Relaxed point defects in HgTe (P3121)

Each is one defect in a periodic cell, named by the atoms that it adds and removes. Nearby atoms may have rearranged, and its site needn't be the most stable one. Unless it was free, the lattice is the bulk crystal's, which may come from another functional.

One interstitial Cu atom (CuHg24Te24), relaxed in r2SCAN+rVV10 with the lattice free:
49
Lattice="-4.4901 -7.835 -0.0279 -9.0244 0.0255 -0.025 -13.5702 -7.8488 -20.8789" pbc="T T T"
Te -23.801 -13.566 -19.18
Te -19.28 -13.568 -19.174
Te -21.55 -9.678 -19.153
Te -17.022 -9.667 -19.13
Hg -19.652 -7.964 -17.59
Hg -17.283 -11.845 -17.492
Hg -21.995 -11.798 -17.438
Hg -15.122 -7.857 -17.449
Te -19.287 -9.938 -15.654
Te -14.75 -9.924 -15.663
Te -17.023 -6.07 -15.672
Te -12.551 -6.01 -15.594
Cu -19.139 -7.38 -14.843
Hg -15.22 -12.737 -13.875
Hg -17.185 -9.279 -13.904
Hg -12.832 -9.259 -13.809
Hg -15.144 -5.33 -13.784
Te -11.053 -7.846 -12.262
Te -17.919 -11.72 -12.206
Te -13.368 -11.756 -12.148
Te -15.585 -7.85 -12.148
Hg -12.657 -6.418 -10.471
Hg -19.454 -10.359 -10.379
Hg -14.949 -10.4 -10.356
Hg -17.25 -6.575 -10.388
Te -16.976 -9.623 -8.694
Te -12.463 -9.582 -8.713
Te -14.702 -5.713 -8.733
Te -10.209 -5.723 -8.702
Hg -8.256 -3.875 -6.973
Hg -15.016 -7.768 -6.948
Hg -10.542 -7.776 -6.913
Hg -12.831 -3.895 -6.946
Te -12.476 -5.984 -5.215
Te -7.958 -5.978 -5.241
Te -10.226 -2.061 -5.226
Te -5.726 -2.077 -5.203
Hg -10.48 -5.226 -3.497
Hg -5.993 -5.22 -3.486
Hg -8.249 -1.299 -3.487
Hg -3.724 -1.314 -3.502
Te -11.1 -7.809 -1.759
Te -6.597 -7.81 -1.772
Te -8.845 -3.878 -1.757
Te -4.335 -3.894 -1.749
Hg -8.249 -6.452 -0.057
Hg -3.774 -6.501 -0.063
Hg -1.534 -2.564 -0.068
Hg -6.012 -2.573 -0.039
